Relaxed point defects in CoB (Pnma)

Each is one defect in a periodic cell, named by the atoms that it adds and removes. Nearby atoms may have rearranged, and its site needn't be the most stable one. Unless it was free, the lattice is the bulk crystal's, which may come from another functional.

In in place of one Co atom (B48Co47In), relaxed in r2SCAN:
96
Lattice="-5.1139 0 7.7629 5.1139 0 7.7629 5.1139 9.1335 0" pbc="T T T"
Co 3.441 6.822 1.459
B 4.813 8.27 1.56
Co 1.625 2.258 2.415
Co 1.645 5.313 2.435
B 5.283 6.819 2.446
B 0.047 0.761 2.616
Co -0.937 2.321 3.434
B 2.722 3.811 3.395
Co 4.202 5.321 3.397
B 2.704 6.833 3.411
Co 4.177 8.335 3.434
Co 0.91 0.761 4.396
B 2.377 2.289 4.36
Co 0.912 3.811 4.377
B 2.388 5.327 4.372
Co 6.026 6.844 4.377
B 2.375 8.366 4.369
B 7.491 8.367 4.36
Co -1.597 0.761 5.318
Co 3.391 0.761 5.303
B -0.139 2.302 5.34
Co 3.458 3.805 5.325
B -0.169 5.341 5.34
B 4.945 5.315 5.34
Co 3.479 6.84 5.339
B 4.975 8.353 5.34
B 0.198 0.761 6.321
Co 1.659 2.296 6.328
B 0.186 3.831 6.308
B 5.284 3.792 6.305
Co 1.646 5.344 6.316
Co 6.76 5.312 6.316
B 5.3 6.825 6.308
B 0.17 6.863 6.305
Co 1.656 8.394 6.287
Co 6.773 8.36 6.328
B -2.173 0.761 7.203
B 2.705 0.761 7.286
Co -0.827 2.312 7.262
Co 4.172 2.289 7.266
B -2.369 3.822 7.256
B 2.712 3.82 7.278
Co -0.898 5.347 7.273
Co 4.216 5.309 7.273
B 2.745 6.833 7.256
B 7.826 6.836 7.278
Co 4.287 8.344 7.262
Co 9.286 8.367 7.266
In -4.259 0.761 8.199
B -2.564 2.356 8.229
B 2.383 5.341 8.242
B 7.497 5.314 8.242
B 2.55 8.3 8.229
Co 0.915 0.761 8.264
B 2.374 2.295 8.259
Co 0.914 3.826 8.264
Co 6.036 3.765 8.254
Co 6.028 6.83 8.264
Co 0.922 6.891 8.254
B 7.488 8.361 8.259
Co -1.63 0.761 9.185
Co 3.455 0.761 9.244
B -0.146 2.297 9.225
Co -1.638 3.829 9.219
Co 3.441 3.834 9.222
B -0.16 5.336 9.218
B 4.954 5.32 9.218
Co 3.476 6.826 9.219
B 4.968 8.359 9.225
B 4.813 2.385 9.323
B 0.18 0.761 10.183
Co 1.651 2.292 10.197
B 0.172 3.814 10.193
B 5.283 3.836 10.209
Co 1.645 5.343 10.198
B 5.285 6.842 10.193
Co 1.625 8.398 10.178
Co 6.765 8.364 10.197
B -2.399 0.761 11.136
Co -0.93 2.279 11.138
Co 4.184 8.377 11.138
B 2.725 0.761 11.173
B 2.704 3.822 11.174
Co 4.202 5.335 11.16
B 2.722 6.844 11.158
Co 0.914 0.761 12.081
B 2.375 2.29 12.132
Co 0.897 3.808 12.131
B 2.388 5.329 12.135
Co 6.011 6.848 12.131
B -0.189 2.307 13.06
Co 3.479 3.816 13.102
Co 3.458 6.851 13.087
B 4.925 8.348 13.06
B 0.07 0.761 13.848
Co 1.656 2.262 14.05

In in place of one B atom (B47Co48In), relaxed in r2SCAN:
96
Lattice="-5.1139 0 7.7629 5.1139 0 7.7629 5.1139 9.1335 0" pbc="T T T"
B 4.929 8.202 1.307
Co 3.445 6.819 1.431
Co 1.803 2.46 2.407
Co 1.647 5.301 2.436
B 5.29 6.835 2.413
In 0.211 0.761 2.613
B 2.775 3.84 3.418
Co 4.213 5.348 3.388
B 2.657 6.803 3.398
Co 4.07 8.157 3.466
B 2.44 2.306 4.388
Co 0.92 3.794 4.386
B 2.384 5.319 4.381
Co 6.034 6.862 4.386
B 7.554 8.349 4.388
B 2.331 8.357 4.386
Co 1.081 0.761 4.674
Co -1.595 0.761 5.313
Co 3.473 0.761 5.319
Co 3.477 3.819 5.328
B -0.169 5.318 5.337
B 4.945 5.338 5.337
B -0.177 2.315 5.365
Co 3.443 6.808 5.368
B 4.937 8.34 5.365
B 0.157 3.818 6.319
B 5.282 3.816 6.296
Co 1.642 5.312 6.313
Co 6.756 5.344 6.313
B 0.168 6.84 6.296
B 5.271 6.837 6.319
Co 1.651 8.352 6.288
B 0.158 0.761 6.395
Co 1.654 2.339 6.36
Co 6.768 8.317 6.36
B -2.368 0.761 7.246
B 2.68 0.761 7.232
Co 4.186 2.296 7.246
Co 9.3 8.36 7.246
Co -0.911 2.287 7.276
B -2.385 3.818 7.27
B 2.717 3.82 7.278
Co -0.905 5.339 7.262
Co 4.209 5.317 7.262
B 2.729 6.838 7.27
B 7.831 6.836 7.278
Co 4.203 8.369 7.276
Co -4.165 0.761 8.101
B -2.722 2.295 8.219
Co 6.028 3.851 8.211
B 2.396 5.328 8.238
B 7.51 5.328 8.238
Co 0.914 6.805 8.211
B 2.392 8.361 8.219
Co 0.878 0.761 8.269
B 2.369 2.302 8.251
Co 0.905 3.824 8.273
Co 6.019 6.832 8.273
B 7.483 8.354 8.251
Co 3.293 0.761 9.129
B 4.929 2.454 9.07
Co -1.667 0.761 9.2
B -0.166 2.288 9.218
Co -1.602 3.84 9.183
Co 3.445 3.837 9.194
B -0.162 5.323 9.213
B 4.952 5.333 9.213
Co 3.512 6.815 9.183
B 4.948 8.367 9.218
B 0.153 0.761 10.192
Co 1.634 2.29 10.212
B 0.175 3.817 10.194
B 5.29 3.82 10.176
Co 1.647 5.355 10.199
B 5.289 6.839 10.194
Co 1.803 8.196 10.17
Co 6.748 8.366 10.212
B -2.379 0.761 11.135
Co -0.887 2.289 11.142
Co 4.227 8.366 11.142
B 2.742 0.761 11.159
Co 4.07 2.499 11.228
B 2.657 3.852 11.161
Co 4.213 5.307 11.151
B 2.775 6.815 11.181
Co 0.919 0.761 12.131
B 2.331 2.299 12.148
Co 0.884 3.825 12.138
B 2.384 5.337 12.144
Co 5.998 6.831 12.138
B -0.165 2.289 13.089
Co 3.443 3.848 13.131
Co 3.477 6.837 13.091
B 4.949 8.367 13.089
B 0.16 0.761 14.039
Co 1.651 2.304 14.051
